Relaxed crystal structures

CuFeS2 (I-42d), relaxed in r2SCANh:
{"group": "I-42d", "cell": {"a": 5.287, "c": 10.447}, "sites": [["Cu", "4a", 0, 0, 0], ["Fe", "4b", 0, 0, 0.5], ["S", "8d", 0.255, 0.25, 0.125]]}

Cu4NiAl3S8 (P-4), relaxed in r2SCAN:
{"group": "P-4", "cell": {"a": 5.261, "c": 10.464}, "sites": [["Ni", "1a", 0, 0, 0], ["Al", "1d", 0.5, 0.5, 0.5], ["Al", "2g", 0, 0.5, 0.2449], ["Cu", "1b", 0, 0, 0.5], ["Cu", "1c", 0.5, 0.5, 0], ["Cu", "2g", 0, 0.5, 0.7524], ["S", "4h", 0.2453, 0.2461, 0.1227], ["S", "4h", 0.7439, 0.7512, 0.6257]]}

Cu15Al16S32 (P-4), no spin, relaxed in r2SCAN:
{"group": "P-4", "cell": {"a": 10.598, "c": 10.434}, "sites": [["Cu", "2g", 0, 0.5, -0.0002], ["Cu", "1c", 0.5, 0.5, 0], ["Cu", "4h", 0.2491, 0.2495, 0.4998], ["Cu", "4h", 0.0017, 0.2471, 0.2476], ["Cu", "4h", 0.4997, 0.25, 0.2498], ["Al", "1b", 0, 0, 0.5], ["Al", "1d", 0.5, 0.5, 0.5], ["Al", "2g", 0, 0.5, 0.5], ["Al", "4h", 0.2475, 0.2476, 0.003], ["Al", "4h", 0.2481, 0.003, 0.2467], ["Al", "4h", 0.2496, 0.5001, 0.2493], ["S", "4h", 0.1266, 0.1221, 0.1218], ["S", "4h", 0.6284, 0.1256, 0.1251], ["S", "4h", 0.1283, 0.6256, 0.1249], ["S", "4h", 0.6281, 0.6247, 0.1247], ["S", "4h", 0.3782, 0.3748, 0.6248], ["S", "4h", 0.8784, 0.375, 0.6249], ["S", "4h", 0.378, 0.8755, 0.6256], ["S", "4h", 0.8788, 0.8745, 0.6256]]}

Cu2NiAlS4 (I-4), relaxed in r2SCAN:
{"group": "I-4", "cell": {"a": 5.212, "c": 10.484}, "sites": [["Ni", "2a", 0, 0, 0], ["Al", "2c", 0, 0.5, 0.25], ["Cu", "2b", 0, 0, 0.5], ["Cu", "2d", 0, 0.5, 0.75], ["S", "8g", 0.2454, 0.2466, 0.1235]]}

CuCoS2 (I-42d), relaxed in r2SCAN:
{"group": "I-42d", "cell": {"a": 5.161, "c": 10.309}, "sites": [["Cu", "4a", 0, 0, 0], ["Co", "4b", 0, 0, 0.5], ["S", "8d", 0.2598, 0.25, 0.125]]}

Cu2NiFeS4 (P-42m), relaxed in r2SCAN:
{"group": "P-42m", "cell": {"a": 5.221, "c": 5.12}, "sites": [["Ni", "1a", 0, 0, 0], ["Fe", "1d", 0.5, 0.5, 0], ["Cu", "2f", 0.5, 0, 0.5], ["S", "4n", 0.2464, 0.2464, 0.2447]]}

Cu2NiAlS4 (P-42m), relaxed in r2SCAN:
{"group": "P-42m", "cell": {"a": 5.221, "c": 5.229}, "sites": [["Ni", "1a", 0, 0, 0], ["Al", "1d", 0.5, 0.5, 0], ["Cu", "2f", 0.5, 0, 0.5], ["S", "4n", 0.2478, 0.2478, 0.2467]]}

Cu2NiAlS4 (Pc), relaxed in r2SCAN:
{"group": "Pn", "cell": {"a": 7.338, "b": 6.375, "c": 6.115, "beta": 90}, "sites": [["Ni", "2a", 0, 0.1673, 0], ["Cu", "2a", 0.4935, 0.1639, 0.0061], ["Al", "2a", 0.2445, 0.672, 0], ["Cu", "2a", 0.7425, 0.6555, 0.0047], ["S", "2a", -0.0038, 0.1695, 0.3659], ["S", "2a", 0.4907, 0.1631, 0.3775], ["S", "2a", 0.2489, 0.6765, 0.3729], ["S", "2a", 0.7438, 0.6632, 0.3761]]}

Cu8Ni4Fe3AlS16 (I-42m), relaxed in r2SCAN:
{"group": "I-42m", "cell": {"a": 10.435, "c": 10.296}, "sites": [["Al", "2a", 0, 0, 0], ["Fe", "2b", 0, 0, 0.5], ["Fe", "4c", 0, 0.5, 0], ["Ni", "8i", 0.2487, 0.2487, -0.0035], ["Cu", "16j", 0.2499, -0.0028, 0.2509], ["S", "8i", 0.1266, 0.1266, 0.1249], ["S", "8i", 0.128, 0.128, 0.6199], ["S", "16j", 0.1267, 0.6255, 0.1228]]}

Cu8Ni4Fe3AlS16 (P-4), relaxed in r2SCAN:
{"group": "P-4", "cell": {"a": 5.229, "c": 20.521}, "sites": [["Al", "1a", 0, 0, 0], ["Ni", "2g", 0, 0.5, 0.1282], ["Ni", "2f", 0.5, 0.5, 0.2472], ["Fe", "2g", 0, 0.5, 0.6281], ["Fe", "1b", 0, 0, 0.5], ["Cu", "1c", 0.5, 0.5, 0], ["Cu", "2g", 0, 0.5, 0.8748], ["Cu", "2e", 0, 0, 0.2482], ["Cu", "2g", 0, 0.5, 0.3726], ["Cu", "1d", 0.5, 0.5, 0.5], ["S", "4h", 0.2422, 0.256, 0.064], ["S", "4h", 0.2522, 0.7423, 0.1871], ["S", "4h", 0.2574, 0.2556, 0.3092], ["S", "4h", 0.2509, 0.7549, 0.4362]]}
